Relaxed structures: R-3 NiTiO3(0001) on P41212 SiO2(101)

2 cells of NiTiO3(0001) on 1 of SiO2(101), with [2-1-10] along [010]; the film is strained by −1.3% and −2.7% in the plane and +1.7% along its normal. The learned potential PET-MAD placed the film on the substrate, for up to three pairs of terminations. DFT then relaxed up to 6 Å on each side of the interface, with the rest of the substrate held and the rest of the film rigid, and the same atoms of each slab alone.

The strained slab of R-3 NiTiO3(0001) alone (16 Ni, 48 O and 16 Ti atoms), relaxed in r2SCAN+rVV10:
80
Lattice="4.9536 0 0 0 8.4577 0 0 0 30.24" pbc="T T F"
Ni 1.879 2.476 6.53
Ni 4.356 6.705 6.53
O 0.918 0.996 7.031
O 3.64 2.418 7.033
O 1.025 4.018 7.033
O 3.395 5.225 7.031
O 1.163 6.647 7.033
O 3.502 8.246 7.033
Ti 4.345 3.896 7.88
Ti 1.868 8.124 7.88
Ti 4.34 1.061 8.391
Ti 1.863 5.29 8.391
O 2.683 0.948 9.262
O 0.113 2.543 9.269
O 2.809 3.938 9.27
O 0.206 5.177 9.262
O 2.589 6.772 9.269
O 0.332 8.166 9.27
Ni 1.862 2.48 10.269
Ni 4.339 6.708 10.269
Ni 4.343 3.878 10.685
Ni 1.866 8.107 10.685
O 1.065 1.219 11.684
O 3.387 2.369 11.657
O 1.144 3.82 11.687
O 3.542 5.448 11.684
O 0.91 6.598 11.657
O 3.621 8.049 11.687
Ti 4.36 1.07 12.512
Ti 1.883 5.299 12.512
Ti 1.864 2.465 13.101
Ti 4.341 6.694 13.101
O 0.204 2.315 13.929
O 2.602 3.943 13.926
O 2.681 6.544 13.929
O 0.126 8.172 13.926
O 2.836 1.165 13.957
O 0.359 5.394 13.957
Ni 4.349 3.89 14.903
Ni 1.872 8.119 14.903
Ni 4.35 1.055 15.34
Ni 1.873 5.284 15.34
O 1.144 1.001 16.317
O 3.542 2.628 16.314
O 0.91 3.779 16.287
O 3.621 5.23 16.317
O 1.065 6.857 16.314
O 3.387 8.008 16.287
Ti 1.883 2.48 17.142
Ti 4.36 6.709 17.142
Ti 4.341 3.875 17.731
Ti 1.864 8.104 17.731
O 2.602 1.124 18.556
O 0.359 2.575 18.587
O 2.681 3.725 18.559
O 0.126 5.353 18.556
O 2.836 6.804 18.587
O 0.204 7.953 18.559
Ni 4.357 1.067 19.532
Ni 1.88 5.295 19.532
Ni 1.886 2.461 20.035
Ni 4.363 6.69 20.035
O 0.939 0.989 21.012
O 3.644 2.402 21.014
O 1.051 3.998 21.019
O 3.416 5.218 21.012
O 1.167 6.631 21.014
O 3.528 8.227 21.019
Ti 4.362 3.877 21.903
Ti 1.885 8.106 21.903
Ti 4.356 1.045 22.394
Ti 1.879 5.274 22.394
O 2.756 0.875 23.264
O 0.05 2.516 23.26
O 2.85 3.994 23.265
O 0.28 5.103 23.264
O 2.526 6.745 23.26
O 0.373 8.223 23.265
Ni 1.867 2.461 23.707
Ni 4.344 6.689 23.707
